Relaxed structures from a DFT study of these cases:
- Mg on Ga's site with added H near the interface of amorphous HfO2 on amorphous InGa3Zn2O8
- Mg on Ga's site near the interface of amorphous HfO2 on amorphous InGa3Zn2O8

They can include metastable forms and reference structures, such as a clean host or a free molecule. Learned potentials proposed many of the starting structures, and made any amorphous part.

A periodic cell (Ga29Hf40In10MgO160Zn20, net moment 1 μB), relaxed in r2SCAN:
260
Lattice="11 0 0 0 11 0 0 0 25.96" pbc="T T T"
O 6.281 8.386 0.005
Ga 0.861 4.839 0.194
O 0.631 1.333 0.383
Ga 1.806 9.357 0.554
O 4.513 5.736 0.732
O 4.274 10.988 0.661
O 0.498 8.08 0.834
O 10.272 5.833 0.948
O 3.442 8.454 0.908
Zn 4.77 1.885 0.989
In 9.736 2.438 1.094
O 7.695 9.962 1.314
Zn 7.285 0.854 1.708
O 1.83 5.513 1.672
O 7.175 5.859 1.708
Zn 7.072 7.97 1.783
In 9.787 9.806 1.821
O 1.049 10.371 1.942
Ga 1.407 1.297 2.131
O 6.223 2.62 2.138
Zn 5.71 4.571 2.088
Ga 4.495 9.775 2.094
O 3.16 2.03 2.181
Ga 0.507 6.777 2.268
O 9.017 7.778 2.335
O 0.591 3.041 2.38
O 9.342 0.856 2.463
Ga 8.889 5.612 2.534
In 3.468 6.765 2.461
O 8.897 3.724 2.555
Zn 2.63 3.843 2.701
O 5.227 8.08 2.856
O 5.768 0.061 2.973
O 1.714 7.857 3.15
O 4.237 4.903 3.376
O 3.347 10.168 3.489
Zn 7.553 2.868 3.63
O 10.588 5.804 3.559
Zn 4.058 1.016 3.711
Ga 1.505 9.663 3.732
Ga 0.161 4.075 3.885
O 10.301 9.643 3.977
O 1.172 0.764 4.062
O 8.171 6.047 4.293
In 10.083 0.801 4.5
In 9.049 7.952 4.49
Ga 6.748 10.665 4.459
O 1.895 4.275 4.562
Ga 5.446 7.888 4.711
O 7.095 8.9 4.689
O 8.015 1.003 4.914
O 3.469 6.901 4.88
O 10.24 2.975 5.036
O 6.604 3.568 5.1
Ga 3.463 5.051 5.166
O 3.682 1.994 5.264
Ga 7.223 5.193 5.574
O 1.606 9.314 5.589
O 5.9 6.445 5.718
O 5.859 0.282 5.949
In 1.897 1.267 6.007
Ga 2.752 8.029 6.125
Zn 5.067 2.911 6.178
O 4.57 8.707 6.329
O 10.812 0.341 6.547
O 9.707 7.919 6.453
Ga 7.451 1.156 6.748
Zn 10.995 9.328 6.671
Ga 10.445 3.423 6.806
O 4.082 4.54 6.84
Ga 4.732 10.408 7.077
O 1.059 2.672 7.306
O 7.936 5.201 7.301
O 10.534 5.168 7.297
O 3.019 0.022 7.371
Zn 5.64 7.239 7.408
O 9.095 2.333 7.573
O 6.323 2.358 7.581
Ga 9.122 6.633 7.642
O 2.037 7.456 7.719
O 8.305 10.779 7.729
Ga 9.917 0.639 8.202
O 7.379 7.658 8.245
Zn 0.884 5.942 8.318
O 0.382 9.832 8.642
O 5.763 10.444 8.578
In 7.72 3.61 8.729
Ga 4.211 4.665 8.773
Ga 7.418 9.458 8.795
O 4.543 6.663 8.883
Ga 2.191 10.323 8.87
Zn 1.791 2.635 9
O 3.781 2.866 9.136
Zn 5.453 1.549 9.175
O 10.192 6.965 9.197
Ga 2.855 7.394 9.451
O 6.013 4.64 9.596
O 2.374 5.463 9.582
O 3.462 9.183 9.572
O 1.948 0.747 9.956
O 9.908 1.026 10.041
Ga 10.702 8.68 9.972
O 7.164 2.008 10.093
O 8.927 9.399 10.051
In 6.318 6.663 10.175
O 6.394 8.874 10.448
O 8.832 4.128 10.524
O 1.346 7.842 10.601
Ga 4.841 9.913 10.671
O 4.824 0.726 10.789
O 1.211 3.083 10.771
Mg 9.604 5.899 10.772
Ga 8.305 0.916 11.021
Zn 0.487 0.422 11.127
In 3.276 1.994 11.217
O 8.105 6.98 11.258
Ga 1.878 4.792 11.368
Zn 7.241 3.47 11.569
Ga 7.942 8.88 11.586
O 3.563 4.027 11.679
O 0.092 5.232 11.733
O 0.038 9.581 11.844
O 5.066 6.679 11.853
In 10.275 3.146 11.965
O 7.734 10.632 12.242
O 4.574 9.397 12.404
O 8.305 2.053 12.538
Ga 4.739 5.058 12.533
Ga 1.135 8.028 12.49
O 10.963 1.294 12.796
O 2.162 6.341 12.849
O 2.798 0.897 12.923
O 6.246 4.13 12.992
Zn 5.666 8.016 13.16
O 7.636 7.996 13.244
O 1.353 3.66 13.415
O 10.601 7.342 13.371
Zn 10.345 10.432 13.443
Zn 3.464 10.201 13.64
O 9.736 4.154 13.813
Hf 0.317 5.444 13.855
Hf 7.409 0.84 14.102
Hf 1.55 1.869 14.125
O 2.101 8.63 14.057
O 4.312 5.247 14.383
Zn 9.051 7.424 14.58
O 5.718 2.026 14.721
Hf 3.182 6.926 14.706
O 8.905 10.669 14.73
O 4.948 7.94 14.946
O 0.518 10.789 15.035
Hf 5.748 4.021 15.05
O 6.114 10.602 15.263
O 8.452 2.131 15.359
O 1.691 5.668 15.384
O 3.025 2.4 15.517
O 3.297 10.563 15.536
O 7.34 5.071 15.596
O 10.095 5.936 15.606
O 0.387 2.168 15.79
Hf 9.145 4.083 15.803
Hf 9.926 0.834 16.115
Hf 4.589 0.979 16.121
O 7.985 7.982 16.062
Hf 1.563 9.465 16.153
Hf 6.159 8.868 16.427
O 2.715 7.694 16.6
O 10.991 8.102 16.688
O 5.414 3.939 17.039
O 10.959 4.117 17.055
Hf 0.69 6.202 17.081
Hf 1.823 2.98 17.156
O 5.492 7.171 17.537
O 10.119 10.376 17.506
O 5.941 1.194 17.616
O 8.438 4.252 17.717
Hf 9.136 8.494 17.733
Hf 6.839 5.593 17.811
O 9.509 1.82 17.893
O 3.49 1.872 17.907
O 4.931 9.703 17.924
O 7.482 9.677 17.912
O 2.125 10.118 17.893
O 2.184 4.818 18.019
Hf 3.688 8.066 18.436
O 1.033 1.793 18.582
O 8.243 6.84 18.635
Hf 5.269 2.827 18.81
Hf 10.052 3.638 18.9
O 10.751 5.76 18.904
O 1.657 7.506 18.977
Hf 6.401 10.931 19.225
Hf 10.066 0.413 19.264
Hf 2.663 0.5 19.329
O 6.076 4.75 19.435
O 10.136 8.436 19.534
O 3.842 6.446 19.673
O 6.912 2.081 19.798
Hf 1.779 5.614 19.922
O 4.622 0.922 19.997
O 3.246 9.41 20.088
O 8.354 10.799 20.121
O 0.769 10.783 20.19
O 0.717 3.904 20.332
O 8.846 4.526 20.258
O 4.177 3.435 20.436
Hf 9.462 6.498 20.437
O 9.844 2.08 20.468
Hf 0.97 8.765 20.509
O 6.13 9.738 20.935
O 2.353 1.606 21.141
Hf 4.738 5.314 21.188
Hf 7.612 3.246 21.282
O 0.405 6.789 21.264
O 8.041 7.676 21.298
Hf 0.547 2.292 21.536
O 2.655 5.585 21.747
Hf 8.096 9.619 21.807
Hf 4.361 9.038 21.867
O 10.257 9.46 21.929
Hf 4.202 2.004 22.005
O 6.638 4.892 21.986
O 5.289 7.173 22.016
O 2.276 8.432 22.15
O 6.222 2.133 22.499
O 9.142 5.719 22.464
O 4.215 10.956 22.52
O 8.698 2.811 22.937
O 4.239 3.968 22.905
Hf 7.237 6.668 22.941
O 0.47 3.475 23.131
Hf 1.625 6.754 23.079
O 0.418 0.929 23.233
O 7.197 8.697 23.487
O 8.659 10.758 23.484
Hf 10.651 10.145 23.737
Hf 9.648 4.381 23.872
O 3.163 1.71 24.019
O 0.322 8.197 23.966
O 4.272 8.917 24.014
Hf 7.1 2.196 24.402
O 3.098 6.355 24.405
O 0.309 5.785 24.515
O 5.791 5.958 24.463
Hf 3.917 10.856 24.558
O 6.064 0.305 24.686
Hf 1.264 2.173 24.666
O 8.472 6.57 24.729
Hf 4.138 4.475 24.792
O 1.915 10.29 24.951
O 8.018 3.93 25.052
Hf 7.489 9.952 25.147
O 5.418 2.995 25.4
Hf 4.63 7.45 25.357
Hf 10.184 7.351 25.395
O 10.665 3.492 25.524
O 2.325 3.816 25.476
O 9.591 9.409 25.497
Zn 7.196 5.483 25.811
O 8.206 1.281 25.88

A periodic cell (Ga29Hf40In10MgO160Zn20, charge +1), relaxed in r2SCAN:
260
Lattice="11 0 0 0 11 0 0 0 25.96" pbc="T T T"
O 6.286 8.38 0.012
Ga 0.861 4.835 0.193
O 0.619 1.332 0.388
Ga 1.804 9.355 0.553
O 4.516 5.733 0.738
O 4.289 10.987 0.664
O 0.465 8.104 0.861
O 3.44 8.45 0.904
Zn 4.762 1.891 0.982
O 10.272 5.836 0.957
In 9.732 2.433 1.098
O 7.676 9.955 1.318
Zn 7.266 0.843 1.715
O 1.833 5.513 1.67
O 7.178 5.856 1.7
Zn 7.074 7.957 1.77
In 9.801 9.793 1.809
O 1.069 10.378 1.944
Ga 1.408 1.302 2.13
Zn 5.704 4.573 2.072
Ga 4.501 9.772 2.091
O 3.162 2.036 2.182
O 6.215 2.618 2.155
Ga 0.517 6.772 2.271
O 8.982 7.78 2.333
O 0.588 3.044 2.389
O 9.326 0.837 2.457
Ga 8.89 5.602 2.533
In 3.477 6.766 2.457
O 8.88 3.714 2.557
Zn 2.634 3.85 2.705
O 5.238 8.08 2.852
O 5.785 0.064 2.985
O 1.724 7.854 3.151
O 4.248 4.904 3.385
O 3.363 10.166 3.492
Zn 7.547 2.859 3.648
O 10.585 5.806 3.561
Zn 4.061 1.018 3.703
Ga 1.515 9.662 3.725
Ga 0.171 4.079 3.899
O 10.307 9.629 3.959
O 1.171 0.763 4.059
O 8.162 6.035 4.291
In 10.082 0.789 4.49
In 9.043 7.947 4.487
Ga 6.747 10.661 4.486
O 1.907 4.288 4.568
Ga 5.447 7.88 4.712
O 7.092 8.894 4.703
O 8.018 0.999 4.921
O 3.483 6.919 4.88
O 10.247 2.966 5.034
O 6.634 3.536 5.16
Ga 3.475 5.069 5.174
O 3.684 1.972 5.272
Ga 7.225 5.191 5.585
O 1.622 9.338 5.587
O 5.886 6.426 5.718
O 5.875 0.283 5.984
In 1.891 1.236 6.006
Ga 2.768 8.051 6.125
Zn 5.055 2.902 6.186
O 4.586 8.717 6.345
O 9.736 7.905 6.432
O 10.794 0.327 6.537
Zn 0.006 9.319 6.666
Ga 7.469 1.173 6.76
Ga 10.445 3.406 6.806
O 4.072 4.525 6.85
Ga 4.737 10.413 7.104
O 1.047 2.631 7.318
O 10.531 5.146 7.298
O 7.93 5.217 7.314
O 3.023 0.027 7.386
Zn 5.66 7.245 7.408
O 9.07 2.324 7.561
O 6.297 2.351 7.618
Ga 9.12 6.652 7.639
O 2.049 7.465 7.709
O 8.292 10.786 7.76
Ga 9.924 0.623 8.202
O 7.398 7.696 8.198
Zn 0.892 5.95 8.286
O 0.378 9.843 8.642
O 5.743 10.486 8.638
In 7.725 3.626 8.731
Ga 4.214 4.669 8.78
Ga 7.443 9.457 8.833
O 4.562 6.67 8.887
Ga 2.187 10.322 8.878
Zn 1.8 2.609 9
Zn 5.46 1.577 9.205
O 3.805 2.836 9.15
O 10.229 6.968 9.162
Ga 2.866 7.394 9.441
O 6.005 4.627 9.595
O 2.393 5.455 9.555
O 3.469 9.187 9.565
O 1.967 0.741 9.978
O 9.916 1.035 10.034
Ga 10.705 8.671 9.969
O 7.156 2.003 10.102
O 8.941 9.396 10.086
In 6.338 6.653 10.176
O 6.413 8.869 10.444
O 8.849 4.086 10.51
O 1.359 7.84 10.588
Ga 4.878 9.922 10.608
Mg 9.609 5.878 10.719
O 4.842 0.752 10.81
O 1.259 3.089 10.771
Ga 8.317 0.896 11.017
Zn 0.486 0.402 11.123
In 3.265 2.024 11.249
O 8.12 6.941 11.163
Ga 1.891 4.823 11.361
Zn 7.28 3.489 11.6
Ga 7.964 8.799 11.634
O 3.586 4.068 11.659
O 0.09 5.219 11.709
O 0.049 9.574 11.84
O 5.077 6.738 11.871
In 10.305 3.132 11.969
O 7.722 10.636 12.225
O 4.596 9.46 12.38
O 8.323 2.051 12.523
Ga 4.75 5.102 12.537
Ga 1.128 8.025 12.481
O 10.982 1.279 12.789
O 2.155 6.336 12.83
O 2.837 0.904 12.941
O 6.24 4.144 12.983
Zn 5.705 8.083 13.158
O 1.34 3.643 13.412
O 10.591 7.342 13.364
O 7.606 8.216 13.363
Zn 10.338 10.411 13.442
Zn 3.457 10.196 13.644
O 9.727 4.148 13.797
Hf 0.298 5.448 13.843
O 2.11 8.636 14.032
Hf 7.406 0.806 14.091
Hf 1.556 1.859 14.139
O 4.307 5.259 14.378
Zn 8.979 7.443 14.543
O 5.722 2.018 14.707
Hf 3.173 6.932 14.701
O 8.906 10.657 14.738
O 4.924 7.97 14.924
Hf 5.725 4.01 15.048
O 0.515 10.783 15.023
O 8.459 2.123 15.34
O 6.103 10.602 15.262
O 1.676 5.673 15.366
O 3.038 2.417 15.514
O 3.278 10.573 15.53
O 7.32 5.058 15.584
O 10.075 5.938 15.584
O 0.408 2.147 15.805
Hf 9.123 4.085 15.786
Hf 9.924 0.832 16.114
Hf 4.592 0.979 16.115
O 7.965 7.898 16.128
Hf 1.544 9.463 16.161
Hf 6.166 8.856 16.417
O 2.701 7.7 16.59
O 10.979 8.097 16.69
O 5.402 3.936 17.033
O 10.948 4.113 17.037
Hf 0.669 6.191 17.063
Hf 1.827 2.981 17.158
O 5.47 7.172 17.519
O 10.133 10.373 17.504
O 5.939 1.197 17.613
O 8.434 4.263 17.708
Hf 9.131 8.489 17.74
Hf 6.841 5.611 17.797
O 9.503 1.819 17.889
O 3.486 1.868 17.905
O 4.938 9.702 17.917
O 7.489 9.695 17.891
O 2.13 10.113 17.893
O 2.171 4.824 18.011
Hf 3.679 8.076 18.425
O 1.029 1.8 18.59
O 8.229 6.843 18.669
Hf 5.269 2.833 18.804
Hf 10.047 3.639 18.889
O 10.744 5.76 18.896
O 1.652 7.513 18.982
Hf 6.399 10.93 19.215
Hf 10.064 0.414 19.26
Hf 2.66 0.501 19.329
O 6.066 4.763 19.419
O 10.13 8.431 19.543
O 3.838 6.452 19.666
O 6.909 2.084 19.798
Hf 1.773 5.618 19.913
O 4.62 0.923 19.997
O 3.248 9.412 20.088
O 8.351 10.794 20.116
O 0.766 10.782 20.188
O 0.711 3.91 20.332
O 8.843 4.521 20.253
O 4.174 3.436 20.429
Hf 9.458 6.493 20.437
O 9.837 2.081 20.468
Hf 0.965 8.765 20.51
O 6.13 9.736 20.929
O 2.349 1.605 21.142
Hf 4.741 5.315 21.17
Hf 7.62 3.241 21.279
O 0.403 6.786 21.267
O 8.046 7.677 21.312
Hf 0.543 2.295 21.53
O 2.66 5.59 21.74
Hf 8.092 9.62 21.802
Hf 4.361 9.037 21.86
O 10.254 9.461 21.936
Hf 4.2 2 21.994
O 6.637 4.888 21.977
O 5.289 7.171 22.015
O 2.275 8.432 22.152
O 6.218 2.135 22.503
O 9.135 5.705 22.468
O 4.213 10.953 22.52
O 8.695 2.8 22.944
O 4.235 3.965 22.898
Hf 7.231 6.662 22.936
O 0.468 3.472 23.134
Hf 1.621 6.755 23.072
O 0.414 0.928 23.233
O 7.184 8.698 23.487
O 8.651 10.761 23.486
Hf 10.649 10.145 23.737
Hf 9.65 4.37 23.87
O 3.163 1.711 24.023
O 0.327 8.199 23.979
O 4.275 8.915 24.017
Hf 7.093 2.191 24.396
O 3.095 6.35 24.409
O 0.307 5.784 24.519
O 5.787 5.953 24.464
Hf 3.915 10.856 24.555
O 6.061 0.305 24.68
Hf 1.261 2.167 24.666
O 8.466 6.576 24.732
Hf 4.13 4.468 24.781
O 1.915 10.294 24.956
O 8.022 3.918 25.06
Hf 7.484 9.948 25.128
Hf 4.622 7.444 25.348
O 5.418 2.997 25.403
Hf 10.18 7.345 25.395
O 10.662 3.49 25.531
O 2.322 3.812 25.477
O 9.578 9.411 25.501
Zn 7.195 5.473 25.801
O 8.181 1.268 25.907

A periodic cell (Ga29Hf40In10MgO160Zn20, charge -1), relaxed in r2SCAN:
260
Lattice="11 0 0 0 11 0 0 0 25.96" pbc="T T T"
O 6.299 8.363 0.001
Ga 0.865 4.833 0.186
O 0.627 1.321 0.378
Ga 1.817 9.34 0.553
O 4.519 5.729 0.723
O 4.303 10.972 0.662
O 0.547 8.028 0.798
O 10.27 5.82 0.942
O 3.458 8.444 0.908
Zn 4.773 1.877 0.991
In 9.732 2.428 1.094
O 7.682 9.958 1.318
Zn 7.277 0.846 1.725
O 1.834 5.497 1.667
O 7.18 5.848 1.714
Zn 7.08 7.959 1.789
In 9.774 9.814 1.828
O 1.026 10.349 1.927
Ga 1.395 1.281 2.133
O 6.229 2.596 2.14
Zn 5.732 4.55 2.117
Ga 4.512 9.763 2.1
O 3.153 2.011 2.169
Ga 0.505 6.757 2.258
O 9.033 7.774 2.325
O 0.585 3.025 2.38
O 9.329 0.854 2.478
Ga 8.886 5.588 2.549
In 3.469 6.757 2.456
O 8.887 3.705 2.554
Zn 2.627 3.828 2.686
O 5.242 8.066 2.852
O 5.768 0.046 3.011
O 1.701 7.842 3.148
O 4.236 4.889 3.356
O 3.329 10.152 3.461
O 10.587 5.782 3.55
Zn 4.043 0.992 3.707
Zn 7.571 2.833 3.654
Ga 1.486 9.652 3.725
Ga 0.166 4.057 3.894
O 10.303 9.638 3.971
O 1.166 0.748 4.057
O 8.174 6.033 4.306
In 10.079 0.785 4.526
O 1.902 4.276 4.542
In 9.06 7.939 4.484
Ga 6.753 10.666 4.505
Ga 5.477 7.864 4.707
O 7.113 8.893 4.674
O 3.494 6.897 4.849
O 8.016 1.006 4.957
O 10.241 2.953 5.035
O 6.562 3.6 5.042
Ga 3.471 5.046 5.145
O 3.669 1.967 5.255
Ga 7.242 5.169 5.614
O 1.614 9.315 5.581
O 5.924 6.436 5.736
O 5.886 0.255 6.009
In 1.896 1.23 6.024
Zn 5.069 2.888 6.146
Ga 2.782 8.039 6.093
O 4.59 8.704 6.3
O 9.745 7.894 6.424
O 10.824 0.325 6.564
Zn 0.01 9.314 6.696
Ga 7.472 1.144 6.836
Ga 10.432 3.391 6.815
O 4.061 4.519 6.809
Ga 4.758 10.372 7.121
O 10.579 5.151 7.216
O 1.058 2.648 7.318
O 7.981 5.136 7.328
O 3.046 0.003 7.381
Zn 5.684 7.273 7.412
O 6.299 2.38 7.546
O 9.096 2.308 7.586
Ga 9.143 6.603 7.606
O 2.086 7.454 7.685
O 8.349 10.709 7.743
Ga 9.919 0.639 8.24
Zn 0.945 5.94 8.203
O 7.433 7.637 8.229
O 0.421 9.807 8.647
O 5.78 10.322 8.624
Ga 4.234 4.659 8.72
In 7.703 3.554 8.885
O 4.568 6.681 8.858
Ga 7.488 9.414 8.862
Ga 2.216 10.325 8.889
Zn 1.79 2.619 9.016
O 10.299 6.952 9.092
Zn 5.458 1.564 9.172
O 3.775 2.873 9.153
Ga 2.891 7.396 9.431
O 5.979 4.626 9.525
O 2.414 5.455 9.532
O 3.48 9.18 9.578
O 7.292 1.706 9.779
O 1.976 0.752 9.966
Ga 10.763 8.645 9.972
O 9.961 0.974 10.073
O 8.973 9.197 10.135
In 6.349 6.622 10.152
O 6.473 8.81 10.5
O 8.959 4.052 10.556
Mg 9.73 5.849 10.581
O 1.387 7.805 10.599
Ga 4.914 9.898 10.636
O 4.846 0.717 10.772
O 1.26 3.091 10.807
Zn 0.523 0.391 11.14
Ga 8.303 1.02 11.057
In 3.315 2.001 11.219
Ga 1.916 4.84 11.297
O 8.095 6.58 11.276
O 0.147 5.251 11.708
Ga 7.983 8.772 11.696
O 3.524 4.016 11.798
O 5.072 6.672 11.836
O 0.098 9.573 11.837
In 10.348 3.094 11.998
O 7.839 10.653 12.236
Zn 7.939 4.702 12.261
O 4.573 9.382 12.365
Ga 4.798 5.046 12.513
Ga 1.158 8.058 12.492
O 8.342 2.107 12.569
O 10.994 1.234 12.822
O 2.855 0.934 12.939
O 2.141 6.348 12.854
O 6.322 4.216 13.084
Zn 5.704 8.036 13.159
O 10.609 7.411 13.383
O 7.614 8.189 13.371
Zn 10.242 10.396 13.396
O 1.034 3.558 13.601
O 9.432 4.455 13.619
Zn 3.512 10.21 13.618
Hf 0.282 5.499 13.808
Hf 7.465 0.912 14.034
O 2.131 8.653 14.053
Hf 1.561 1.754 14.195
O 4.262 5.252 14.356
Zn 8.982 7.486 14.527
O 5.771 2.048 14.727
Hf 3.179 6.942 14.687
O 8.867 10.7 14.771
O 4.936 7.953 14.951
O 0.455 10.723 14.983
Hf 5.644 4.026 15.082
O 8.58 2.204 15.314
O 1.665 5.707 15.345
O 6.069 10.621 15.267
O 3.107 2.5 15.492
O 3.211 10.672 15.491
O 7.241 5.102 15.635
O 10.088 5.952 15.577
Hf 9.061 4.174 15.771
O 0.566 1.953 15.966
Hf 9.928 0.821 16.136
Hf 4.626 0.975 16.103
O 7.977 7.914 16.134
Hf 1.551 9.471 16.134
Hf 6.177 8.878 16.388
O 2.708 7.713 16.593
O 10.983 8.104 16.7
O 10.945 4.077 16.971
Hf 0.67 6.193 17.039
O 5.38 3.961 17.081
Hf 1.879 2.984 17.166
O 5.48 7.194 17.549
O 10.115 10.373 17.532
O 5.96 1.212 17.621
O 8.442 4.277 17.685
Hf 9.13 8.49 17.743
Hf 6.817 5.627 17.816
O 9.505 1.808 17.916
O 3.499 1.852 17.899
O 4.926 9.726 17.886
O 7.483 9.694 17.907
O 2.118 10.14 17.878
O 2.164 4.847 18.001
Hf 3.687 8.087 18.419
O 1.056 1.869 18.672
O 8.228 6.842 18.674
Hf 5.278 2.829 18.822
Hf 10.078 3.631 18.86
O 10.745 5.753 18.867
O 1.658 7.528 18.986
Hf 6.398 10.929 19.215
Hf 10.053 0.412 19.29
Hf 2.657 0.509 19.328
O 6.071 4.762 19.445
O 10.131 8.423 19.549
O 3.839 6.456 19.667
O 6.919 2.085 19.808
Hf 1.78 5.637 19.906
O 4.625 0.924 19.998
O 3.256 9.421 20.083
O 8.343 10.796 20.133
O 8.851 4.507 20.218
O 0.77 10.782 20.187
O 0.702 3.943 20.347
O 4.168 3.432 20.434
Hf 9.463 6.478 20.424
O 9.838 2.086 20.486
Hf 0.964 8.765 20.508
O 6.131 9.723 20.928
O 2.364 1.595 21.165
Hf 4.742 5.312 21.175
Hf 7.644 3.241 21.282
O 0.405 6.786 21.257
O 8.059 7.666 21.312
Hf 0.562 2.312 21.518
O 2.658 5.585 21.737
Hf 8.093 9.607 21.812
Hf 4.362 9.033 21.86
O 10.253 9.473 21.927
Hf 4.213 1.999 22.006
O 6.644 4.88 21.981
O 5.296 7.166 22.014
O 2.28 8.428 22.146
O 9.141 5.679 22.443
O 6.233 2.126 22.5
O 4.227 10.948 22.522
O 4.243 3.963 22.903
Hf 7.242 6.649 22.936
O 8.701 2.801 22.957
O 0.472 3.469 23.133
Hf 1.629 6.747 23.07
O 0.421 0.925 23.227
O 7.207 8.682 23.494
O 8.659 10.749 23.492
Hf 10.65 10.146 23.735
Hf 9.647 4.378 23.884
O 0.31 8.191 23.949
O 3.171 1.7 24.026
O 4.281 8.908 24.012
Hf 7.107 2.185 24.403
O 3.105 6.35 24.396
O 0.315 5.779 24.508
O 5.801 5.946 24.46
Hf 3.926 10.846 24.559
O 6.07 0.294 24.679
Hf 1.265 2.163 24.661
O 8.491 6.527 24.712
Hf 4.143 4.467 24.791
O 1.928 10.279 24.954
O 8.024 3.912 25.074
Hf 7.491 9.945 25.152
O 5.421 2.985 25.399
Hf 10.19 7.345 25.392
Hf 4.639 7.438 25.354
O 10.671 3.482 25.526
O 2.328 3.809 25.469
O 9.596 9.399 25.511
Zn 7.197 5.472 25.816
O 8.209 1.261 25.883
